Relaxed surfaces of AlTa4S8 (R3m)

Miller indices refer to the conventional cell with roughly a = 7.0 Å, c = 17.5 Å. A slab's termination, or an adsorbate's site, needn't be the most stable one. Unless it was free, the lattice is the bulk crystal's, which may come from another functional.

A (01-12) slab (3 Al, 24 S and 12 Ta atoms, net moment 1 μB), relaxed in r2SCAN with the first 13 atoms held:
39
Lattice="7.0276 0 0 0 7.1028 0 0 0 27.5787" pbc="T T F"
S 1.68 3.587 12.445
S 5.348 3.587 12.445
S 1.845 0.055 12.451
S 5.182 0.055 12.451
Ta 3.514 2.073 12.682
Ta 3.514 5.112 12.78
Al 0 0.144 13.811
Ta 2.08 3.694 14.818
Ta 4.947 3.694 14.818
S 3.514 1.773 15.053
S 0 2.017 15.114
S 0 5.332 15.074
S 3.514 5.596 15.133
S 1.717 0.051 7.39
S 5.311 0.051 7.39
S 1.639 3.606 7.428
S 5.389 3.606 7.428
Ta 0 1.69 7.919
Ta 0 5.514 7.924
Al 3.514 3.622 8.766
Ta 1.421 0.049 9.837
Ta 5.606 0.049 9.837
S 3.514 1.708 10.068
S 3.514 5.501 10.101
S 0 1.968 10.217
S 0 5.232 10.222
S 1.904 0.123 17.315
S 5.124 0.123 17.315
S 1.642 3.673 17.459
S 5.386 3.673 17.459
Ta 0 1.56 17.7
Ta 0 5.789 17.684
Al 3.514 3.681 18.795
Ta 1.626 0.124 19.613
Ta 5.401 0.124 19.613
S 0 1.848 20.147
S 3.514 1.779 20.115
S 0 5.496 20.132
S 3.514 5.573 20.122
